Relaxed structures: amorphous Y0.7P0.3O1.8 on 4H-SiC

The learned potential PET-MAD made the insulator by melting and quenching. DFT then relaxed each cell, the stacks only partly.

A periodic stack with two interfaces, and hydrogen caps where the channel is cut (C120H24O73P10Si120Y24), relaxed in r2SCAN:
371
Lattice="9.2284 5.328 0 -9.2284 5.328 0 0 0 45.29" pbc="T T T"
Si -4.63 2.698 0.018
Si 1.499 7.98 0.043
Si 0.003 10.631 0.026
Si -6.149 5.326 0.08
Si -3.118 5.314 0.058
Si -0.014 5.361 0.119
Si -1.548 7.996 0.121
C -3.08 1.783 0.535
C 0.001 1.767 0.605
C 3.05 1.779 0.596
C -1.555 4.45 0.611
C 1.522 4.428 0.573
C 4.626 4.442 0.601
C -3.089 7.094 0.616
C 3.064 7.112 0.579
C 1.552 9.746 0.64
C -4.624 4.44 0.711
C 7.676 4.438 0.654
C -0.008 7.116 0.725
Si 0.004 1.777 2.488
Si 3.064 1.78 2.494
Si -1.542 4.438 2.516
Si 1.537 4.428 2.49
Si 4.619 4.44 2.489
Si 7.683 4.442 2.526
Si -3.082 7.102 2.519
Si 3.075 7.106 2.502
Si 6.153 7.101 2.478
Si 1.544 9.762 2.526
Si -4.616 4.439 2.558
Si 0.002 7.107 2.572
C -1.538 0.888 3.142
C 1.538 0.888 3.142
C -6.152 3.552 3.142
C -3.076 3.552 3.142
C 0 3.552 3.142
C 3.076 3.552 3.142
C 6.152 3.552 3.142
C -4.614 6.216 3.142
C -1.538 6.216 3.142
C 1.538 6.216 3.142
C 4.614 6.216 3.142
C 0 8.88 3.142
Si -1.538 0.888 5.036
Si 1.538 0.888 5.036
Si -6.152 3.552 5.036
Si -3.076 3.552 5.036
Si 0 3.552 5.036
Si 3.076 3.552 5.036
Si 6.152 3.552 5.036
Si -4.614 6.216 5.036
Si -1.538 6.216 5.036
Si 1.538 6.216 5.036
Si 4.614 6.216 5.036
Si 0 8.88 5.036
C -3.076 1.776 5.666
C 0 1.776 5.666
C 3.076 1.776 5.666
C -7.69 4.44 5.666
C -4.614 4.44 5.666
C -1.538 4.44 5.666
C 1.538 4.44 5.666
C 4.614 4.44 5.666
C 7.69 4.44 5.666
C -3.076 7.104 5.666
C 0 7.104 5.666
C 3.076 7.104 5.666
Si -3.076 1.776 7.554
Si 0 1.776 7.554
Si 3.076 1.776 7.554
Si -7.69 4.44 7.554
Si -4.614 4.44 7.554
Si -1.538 4.44 7.554
Si 1.538 4.44 7.554
Si 4.614 4.44 7.554
Si 7.69 4.44 7.554
Si -3.076 7.104 7.554
Si 0 7.104 7.554
Si 3.076 7.104 7.554
C 0 0 8.178
C -4.614 2.664 8.178
C -1.538 2.664 8.178
C 1.538 2.664 8.178
C 4.614 2.664 8.178
C -6.152 5.328 8.178
C -3.076 5.328 8.178
C 0 5.328 8.178
C 3.076 5.328 8.178
C 6.152 5.328 8.178
C -1.538 7.992 8.178
C 1.538 7.992 8.178
Si 0 0 10.071
Si -4.614 2.664 10.071
Si -1.538 2.664 10.071
Si 1.538 2.664 10.071
Si 4.614 2.664 10.071
Si -6.152 5.328 10.071
Si -3.076 5.328 10.071
Si 0 5.328 10.071
Si 3.076 5.328 10.071
Si 6.152 5.328 10.071
Si -1.538 7.992 10.071
Si 1.538 7.992 10.071
C -3.076 1.776 10.702
C 0 1.776 10.702
C 3.076 1.776 10.702
C -7.69 4.44 10.702
C -4.614 4.44 10.702
C -1.538 4.44 10.702
C 1.538 4.44 10.702
C 4.614 4.44 10.702
C 7.69 4.44 10.702
C -3.076 7.104 10.702
C 0 7.104 10.702
C 3.076 7.104 10.702
H -3.076 1.776 11.772
H 0 1.776 11.772
H 3.076 1.776 11.772
H -7.69 4.44 11.772
H -4.614 4.44 11.772
H -1.538 4.44 11.772
H 1.538 4.44 11.772
H 4.614 4.44 11.772
H 7.69 4.44 11.772
H -3.076 7.104 11.772
H 0 7.104 11.772
H 3.076 7.104 11.772
H -3.076 1.776 15.632
H 0 1.776 15.632
H 3.076 1.776 15.632
H -7.69 4.44 15.632
H -4.614 4.44 15.632
H -1.538 4.44 15.632
H 1.538 4.44 15.632
H 4.614 4.44 15.632
H 7.69 4.44 15.632
H -3.076 7.104 15.632
H 0 7.104 15.632
H 3.076 7.104 15.632
C -3.076 1.776 16.702
C 0 1.776 16.702
C 3.076 1.776 16.702
C -7.69 4.44 16.702
C -4.614 4.44 16.702
C -1.538 4.44 16.702
C 1.538 4.44 16.702
C 4.614 4.44 16.702
C 7.69 4.44 16.702
C -3.076 7.104 16.702
C 0 7.104 16.702
C 3.076 7.104 16.702
Si 0 0 17.333
Si -4.614 2.664 17.333
Si -1.538 2.664 17.333
Si 1.538 2.664 17.333
Si 4.614 2.664 17.333
Si -6.152 5.328 17.333
Si -3.076 5.328 17.333
Si 0 5.328 17.333
Si 3.076 5.328 17.333
Si 6.152 5.328 17.333
Si -1.538 7.992 17.333
Si 1.538 7.992 17.333
C 0 0 19.227
C -4.614 2.664 19.227
C -1.538 2.664 19.227
C 1.538 2.664 19.227
C 4.614 2.664 19.227
C -6.152 5.328 19.227
C -3.076 5.328 19.227
C 0 5.328 19.227
C 3.076 5.328 19.227
C 6.152 5.328 19.227
C -1.538 7.992 19.227
C 1.538 7.992 19.227
Si -3.076 1.776 19.85
Si 0 1.776 19.85
Si 3.076 1.776 19.85
Si -7.69 4.44 19.85
Si -4.614 4.44 19.85
Si -1.538 4.44 19.85
Si 1.538 4.44 19.85
Si 4.614 4.44 19.85
Si 7.69 4.44 19.85
Si -3.076 7.104 19.85
Si 0 7.104 19.85
Si 3.076 7.104 19.85
C -3.076 1.776 21.738
C 0 1.776 21.738
C 3.076 1.776 21.738
C -7.69 4.44 21.738
C -4.614 4.44 21.738
C -1.538 4.44 21.738
C 1.538 4.44 21.738
C 4.614 4.44 21.738
C 7.69 4.44 21.738
C -3.076 7.104 21.738
C 0 7.104 21.738
C 3.076 7.104 21.738
Si -1.538 0.888 22.369
Si 1.538 0.888 22.369
Si -6.152 3.552 22.369
Si -3.076 3.552 22.369
Si 0 3.552 22.369
Si 3.076 3.552 22.369
Si 6.152 3.552 22.369
Si -4.614 6.216 22.369
Si -1.538 6.216 22.369
Si 1.538 6.216 22.369
Si 4.614 6.216 22.369
Si 0 8.88 22.369
C -1.538 0.888 24.262
C 1.538 0.888 24.262
C -6.152 3.552 24.262
C -3.076 3.552 24.262
C 0 3.552 24.262
C 3.076 3.552 24.262
C 6.152 3.552 24.262
C -4.614 6.216 24.262
C -1.538 6.216 24.262
C 1.538 6.216 24.262
C 4.614 6.216 24.262
C 0 8.88 24.262
Si -4.615 4.439 24.839
Si -3.068 1.776 24.906
Si -0.007 1.784 24.896
Si -1.541 4.446 24.893
Si 1.543 4.44 24.91
Si 4.614 4.437 24.895
Si -6.145 7.102 24.88
Si -3.076 7.106 24.909
Si 0.003 7.09 24.909
Si 3.083 7.103 24.876
Si -1.537 9.759 24.898
Si 1.531 9.77 24.889
C -4.619 4.432 26.686
C 3.103 7.107 26.743
C -3.061 1.789 26.827
C -0.014 1.814 26.772
C 1.563 4.429 26.83
C 4.611 4.439 26.782
C -7.708 4.451 26.777
C -1.562 4.461 26.807
C -6.116 7.087 26.761
C -3.076 7.108 26.84
C 0.016 7.051 26.809
C -1.537 9.74 26.764
Si -4.615 2.679 27.336
Si -6.148 5.303 27.287
Si -0.042 0.032 27.382
Si 1.573 2.619 27.429
Si -1.535 2.7 27.436
Si 4.611 2.682 27.413
Si -3.135 5.325 27.37
Si 0.01 5.261 27.431
Si 6.164 5.313 27.429
Si 3.106 5.357 27.393
Si 1.562 7.98 27.404
Si -1.495 7.967 27.456
O -0.159 0.158 28.981
O 1.694 2.439 28.993
O -4.63 2.977 29
O -5.97 5.137 28.995
O -3.477 5.198 29.04
O 6.165 5.285 29.01
O 3.237 5.504 29.034
O 1.679 7.904 28.968
O 4.612 2.717 29.088
O -1.573 3.008 29.117
O -1.378 7.893 29.076
O -0.02 4.969 29.156
P -4.694 4.392 29.653
P -0.77 3.9 30.153
Y 7.583 4.429 30.336
Y -7.771 6.092 30.385
Y 0.348 7.214 30.493
P 4.429 2.865 30.622
P 3.309 5.532 30.583
O 3.331 3.962 30.93
O 0.028 2.918 30.992
O 0.577 9.356 31.026
O -4.817 4.372 31.118
O -1.531 4.813 31.099
O 4.556 6.143 31.134
O 2.029 5.996 31.194
O -5.438 6.951 31.189
O 5.709 3.301 31.293
O 7.732 5.456 32.224
O -0.673 7.464 32.389
O 1.327 0.861 32.494
Y 5.631 5.622 33.056
Y -0.539 1.92 33.169
Y -5.769 5.931 33.249
Y 0.249 9.467 33.189
Y -1.82 5.93 33.254
O -2.521 1.754 34.126
O -6.899 4.243 34.188
O -0.657 4.165 34.223
O -3.765 5.42 34.184
O 3.807 6.02 34.203
O 5.596 3.85 34.529
O -0.164 0.434 34.776
O 2.811 2.022 34.759
O -1.568 7.746 34.85
Y 3.675 8.05 35.109
Y 3.293 4.174 35.218
P -2.703 8.469 35.569
P -0.257 4.23 35.727
O 1.155 4.831 35.822
Y -7.479 5.815 36.027
Y -1.838 1.199 36.207
O -3.718 2.68 36.422
O -0.261 2.836 36.36
Y -3.622 5.069 36.439
O -3.565 7.46 36.359
O -1.195 5.185 36.494
O 7.036 4.225 36.55
O -5.715 4.61 36.729
O 2.568 7.237 36.723
O 4.04 4.56 37.146
O 0.026 0.387 37.624
Y 0.849 6.389 37.567
O 2.666 1.554 37.852
Y 4.376 6.652 37.948
Y 4.477 2.757 38.238
O 6.619 6.415 38.513
O -3.843 5.878 38.618
O -0.526 7.637 38.613
Y -1.439 9.759 38.808
Y 0.836 1.965 38.856
O 0.756 4.381 38.877
Y -5.776 4.878 39.058
O -4.775 3.002 39.275
O 2.5 6.029 39.269
O -3.042 8.481 39.461
P 1.932 4.73 39.825
Y -2.047 6.634 39.809
O 2.924 3.534 39.88
Y -2.812 2.772 40.074
O -7.577 5.695 40.237
O -0.386 2.34 40.722
O -1.933 4.662 40.711
O 1.487 4.848 41.288
O 7.655 5.026 41.369
O 5.16 4.6 41.522
O -4.717 4.579 41.582
O -0.324 7.069 41.632
O 6.052 6.908 41.798
Y 0.431 0.76 41.956
P 6.305 5.434 42.03
Y -0.476 4.046 42.07
Y 3.352 3.722 42.316
P -4.682 4.496 43.05
P -0.132 7.178 43.091
O 1.513 2.628 43.483
O -1.343 2.808 43.623
O 6.383 5.224 43.604
O 1.179 7.822 43.641
O -4.648 7.934 43.649
O -4.713 3.043 43.653
O -5.945 5.205 43.688
O -3.387 5.172 43.673
O 3.099 5.322 43.652
O -0.116 5.689 43.716
O -1.363 7.864 43.743
O 0.097 10.444 43.754
Si 1.51 2.637 45.145
Si -1.503 2.669 45.206
Si 4.6 2.659 45.239
Si 3.085 5.322 45.24
Si 6.17 5.313 45.235

A periodic stack with two interfaces, and hydrogen caps where the channel is cut (C120H24O73P10Si120Y24), relaxed in r2SCAN:
371
Lattice="9.2284 5.328 0 -9.2284 5.328 0 0 0 44.7046" pbc="T T T"
Si 1.52 2.671 0.026
Si -3.116 5.344 0.043
Si -6.185 5.289 0.075
Si -0.006 5.296 0.059
Si -4.652 7.948 0.067
C 4.576 4.425 0.524
C -0.019 1.79 0.626
C -4.616 4.415 0.619
C -1.587 4.437 0.61
C -3.07 7.116 0.607
C 0.029 7.086 0.638
C 3.071 7.092 0.559
C 6.159 7.061 0.621
C -1.524 9.75 0.569
C 1.508 9.753 0.641
C 1.534 4.432 0.667
C -6.169 7.078 0.669
Si -0.007 1.776 2.503
Si -4.609 4.432 2.519
Si -1.553 4.436 2.51
Si 1.541 4.441 2.527
Si 4.604 4.441 2.484
Si -6.159 7.098 2.534
Si -3.07 7.106 2.517
Si 0.011 7.106 2.509
Si 3.071 7.099 2.484
Si 6.158 7.093 2.498
Si -1.53 9.767 2.482
Si 1.526 9.762 2.512
C -1.538 0.888 3.142
C 1.538 0.888 3.142
C -6.152 3.552 3.142
C -3.076 3.552 3.142
C 0 3.552 3.142
C 3.076 3.552 3.142
C 6.152 3.552 3.142
C -4.614 6.216 3.142
C -1.538 6.216 3.142
C 1.538 6.216 3.142
C 4.614 6.216 3.142
C 0 8.88 3.142
Si -1.538 0.888 5.036
Si 1.538 0.888 5.036
Si -6.152 3.552 5.036
Si -3.076 3.552 5.036
Si 0 3.552 5.036
Si 3.076 3.552 5.036
Si 6.152 3.552 5.036
Si -4.614 6.216 5.036
Si -1.538 6.216 5.036
Si 1.538 6.216 5.036
Si 4.614 6.216 5.036
Si 0 8.88 5.036
C -3.076 1.776 5.666
C 0 1.776 5.666
C 3.076 1.776 5.666
C -7.69 4.44 5.666
C -4.614 4.44 5.666
C -1.538 4.44 5.666
C 1.538 4.44 5.666
C 4.614 4.44 5.666
C 7.69 4.44 5.666
C -3.076 7.104 5.666
C 0 7.104 5.666
C 3.076 7.104 5.666
Si -3.076 1.776 7.554
Si 0 1.776 7.554
Si 3.076 1.776 7.554
Si -7.69 4.44 7.554
Si -4.614 4.44 7.554
Si -1.538 4.44 7.554
Si 1.538 4.44 7.554
Si 4.614 4.44 7.554
Si 7.69 4.44 7.554
Si -3.076 7.104 7.554
Si 0 7.104 7.554
Si 3.076 7.104 7.554
C 0 0 8.178
C -4.614 2.664 8.178
C -1.538 2.664 8.178
C 1.538 2.664 8.178
C 4.614 2.664 8.178
C -6.152 5.328 8.178
C -3.076 5.328 8.178
C 0 5.328 8.178
C 3.076 5.328 8.178
C 6.152 5.328 8.178
C -1.538 7.992 8.178
C 1.538 7.992 8.178
Si 0 0 10.071
Si -4.614 2.664 10.071
Si -1.538 2.664 10.071
Si 1.538 2.664 10.071
Si 4.614 2.664 10.071
Si -6.152 5.328 10.071
Si -3.076 5.328 10.071
Si 0 5.328 10.071
Si 3.076 5.328 10.071
Si 6.152 5.328 10.071
Si -1.538 7.992 10.071
Si 1.538 7.992 10.071
C -3.076 1.776 10.702
C 0 1.776 10.702
C 3.076 1.776 10.702
C -7.69 4.44 10.702
C -4.614 4.44 10.702
C -1.538 4.44 10.702
C 1.538 4.44 10.702
C 4.614 4.44 10.702
C 7.69 4.44 10.702
C -3.076 7.104 10.702
C 0 7.104 10.702
C 3.076 7.104 10.702
H -3.076 1.776 11.772
H 0 1.776 11.772
H 3.076 1.776 11.772
H -7.69 4.44 11.772
H -4.614 4.44 11.772
H -1.538 4.44 11.772
H 1.538 4.44 11.772
H 4.614 4.44 11.772
H 7.69 4.44 11.772
H -3.076 7.104 11.772
H 0 7.104 11.772
H 3.076 7.104 11.772
H -3.076 1.776 15.632
H 0 1.776 15.632
H 3.076 1.776 15.632
H -7.69 4.44 15.632
H -4.614 4.44 15.632
H -1.538 4.44 15.632
H 1.538 4.44 15.632
H 4.614 4.44 15.632
H 7.69 4.44 15.632
H -3.076 7.104 15.632
H 0 7.104 15.632
H 3.076 7.104 15.632
C -3.076 1.776 16.702
C 0 1.776 16.702
C 3.076 1.776 16.702
C -7.69 4.44 16.702
C -4.614 4.44 16.702
C -1.538 4.44 16.702
C 1.538 4.44 16.702
C 4.614 4.44 16.702
C 7.69 4.44 16.702
C -3.076 7.104 16.702
C 0 7.104 16.702
C 3.076 7.104 16.702
Si 0 0 17.333
Si -4.614 2.664 17.333
Si -1.538 2.664 17.333
Si 1.538 2.664 17.333
Si 4.614 2.664 17.333
Si -6.152 5.328 17.333
Si -3.076 5.328 17.333
Si 0 5.328 17.333
Si 3.076 5.328 17.333
Si 6.152 5.328 17.333
Si -1.538 7.992 17.333
Si 1.538 7.992 17.333
C 0 0 19.227
C -4.614 2.664 19.227
C -1.538 2.664 19.227
C 1.538 2.664 19.227
C 4.614 2.664 19.227
C -6.152 5.328 19.227
C -3.076 5.328 19.227
C 0 5.328 19.227
C 3.076 5.328 19.227
C 6.152 5.328 19.227
C -1.538 7.992 19.227
C 1.538 7.992 19.227
Si -3.076 1.776 19.85
Si 0 1.776 19.85
Si 3.076 1.776 19.85
Si -7.69 4.44 19.85
Si -4.614 4.44 19.85
Si -1.538 4.44 19.85
Si 1.538 4.44 19.85
Si 4.614 4.44 19.85
Si 7.69 4.44 19.85
Si -3.076 7.104 19.85
Si 0 7.104 19.85
Si 3.076 7.104 19.85
C -3.076 1.776 21.738
C 0 1.776 21.738
C 3.076 1.776 21.738
C -7.69 4.44 21.738
C -4.614 4.44 21.738
C -1.538 4.44 21.738
C 1.538 4.44 21.738
C 4.614 4.44 21.738
C 7.69 4.44 21.738
C -3.076 7.104 21.738
C 0 7.104 21.738
C 3.076 7.104 21.738
Si -1.538 0.888 22.369
Si 1.538 0.888 22.369
Si -6.152 3.552 22.369
Si -3.076 3.552 22.369
Si 0 3.552 22.369
Si 3.076 3.552 22.369
Si 6.152 3.552 22.369
Si -4.614 6.216 22.369
Si -1.538 6.216 22.369
Si 1.538 6.216 22.369
Si 4.614 6.216 22.369
Si 0 8.88 22.369
C -1.538 0.888 24.262
C 1.538 0.888 24.262
C -6.152 3.552 24.262
C -3.076 3.552 24.262
C 0 3.552 24.262
C 3.076 3.552 24.262
C 6.152 3.552 24.262
C -4.614 6.216 24.262
C -1.538 6.216 24.262
C 1.538 6.216 24.262
C 4.614 6.216 24.262
C 0 8.88 24.262
Si 0.003 1.775 24.867
Si 3.07 1.777 24.905
Si -7.679 4.445 24.89
Si -4.62 4.44 24.917
Si -1.542 4.438 24.898
Si 1.547 4.441 24.872
Si 4.618 4.446 24.887
Si -3.077 7.111 24.895
Si 0.004 7.101 24.899
Si 3.083 7.117 24.905
Si 6.142 7.097 24.891
Si -1.538 9.764 24.901
C 0.008 1.784 26.733
C 3.059 1.801 26.832
C -1.539 4.436 26.824
C -7.666 4.468 26.767
C -4.617 4.463 26.819
C 1.57 4.454 26.759
C 4.624 4.463 26.772
C -3.076 7.136 26.794
C 0.017 7.094 26.826
C 6.133 7.086 26.761
C 3.086 7.15 26.798
C -1.521 9.757 26.811
Si -1.554 2.602 27.35
Si 1.501 2.692 27.367
Si 4.604 2.709 27.406
Si -9.197 5.341 27.371
Si 0.034 5.298 27.353
Si 6.164 5.324 27.428
Si -3.09 5.369 27.414
Si 3.111 5.384 27.382
Si -1.522 7.978 27.422
Si 1.556 8.048 27.418
Si -4.588 2.683 27.502
Si -6.152 5.354 27.479
O 0.092 0.065 28.981
O -1.573 2.408 28.954
O 4.565 2.778 29.046
O 0.225 5.117 29.05
O 3.175 5.471 29.011
O 1.529 8.195 29.043
O -4.456 2.726 29.12
O 1.271 2.841 29.077
O 6.187 5.232 29.088
O -6.168 5.466 29.143
O -3.126 5.468 29.054
O -1.492 7.824 29.087
P 0.662 3.938 30.004
Y -2.809 3.668 30.297
Y 4.575 4.538 30.415
Y 7.818 6.03 30.446
Y -4.605 6.396 30.458
Y -7.754 4.683 30.605
Y 2.023 6.753 30.557
P -1.214 7.799 30.628
O -0.489 3.605 30.914
O 1.79 4.425 30.917
O -0.733 9.194 31.023
O -0.196 6.776 31.058
O -2.594 7.484 31.285
O 0.45 1.037 31.673
O -4.188 4.659 31.719
O 2.47 8.471 31.797
O -2.474 2.163 31.879
O 4.024 2.857 31.967
O 3.667 5.962 31.956
O 6.309 4.697 32.452
Y 4.416 8.043 32.773
Y 2.602 4.352 33.031
Y -0.539 2.333 33.094
Y -3.526 7.94 33.327
O 0.611 4.082 33.742
P 6.76 5.274 33.816
O 8.241 5.586 33.987
O 5.918 6.484 34.185
O -2.027 6.752 34.734
O 3.903 3.75 34.837
O 6.562 4.083 34.812
O -4.496 6.452 34.84
O -5.056 2.963 34.947
O 2.5 5.795 35.039
O -2.775 4.57 35.391
Y -0.308 5.105 35.461
P -3.169 6.022 35.5
O -0.955 2.844 35.726
O -8.014 4.883 35.749
P 3.46 4.878 35.838
Y -3.202 2.414 36.035
Y -0.802 9.28 36.149
Y 2.467 7.967 36.178
O 0.251 7.373 36.292
O 4.598 5.637 36.505
O 2.687 4.083 36.916
Y -5.561 7.301 36.852
O -3.283 6.514 36.956
P -7.577 5.195 37.224
O -6.058 4.991 37.269
O 1.456 1.381 37.554
O -0.024 4.857 37.61
O 7.7 6.079 37.551
Y -0.379 2.743 37.816
O -2.873 3.395 37.996
O 2.651 6.851 38.002
O 0.83 9.508 38.001
O -2.04 9.138 38.092
O 4.445 2.899 38.529
Y 0.601 6.721 38.582
Y 3.812 5.07 38.849
P 7.242 5.218 38.775
Y -2.923 7.3 39.114
O 5.857 5.672 39.252
P -2.712 3.687 39.499
O -2.393 5.175 39.742
O -1.47 2.86 39.921
O 8.118 5.29 40.01
O -0.811 7.515 40.009
O -3.914 3.259 40.332
O 2.844 4.1 40.687
O -7.562 4.546 40.764
O 1.144 5.885 40.888
O 3.548 6.456 40.874
O -5.09 6.086 41.129
O -3.064 7.412 41.273
P 2.53 5.41 41.431
Y -5.924 3.484 41.641
Y -0.17 9.145 41.59
Y -1.109 5.968 41.681
Y 6.327 6.924 41.736
Y 1.901 1.154 41.789
P -4.099 6.688 42.112
O 0.128 0.126 43.016
O -1.643 2.662 43.028
O 2.773 5.319 42.955
O 6.196 5.257 43.003
O -3.268 5.597 42.951
O -1.288 7.823 43.049
O 1.567 8.1 42.974
O -4.488 2.6 43.059
O 1.597 2.682 43.136
O -4.723 7.704 43.082
O -6.182 5.217 43.157
O -0.026 5.176 43.181
Si -1.555 2.655 44.647
Si 6.163 5.288 44.626
Si 1.531 7.999 44.621
Si 0.013 0.037 44.664
Si 3.001 5.317 44.653
Si 4.649 7.947 44.693
Si -1.473 7.962 44.673
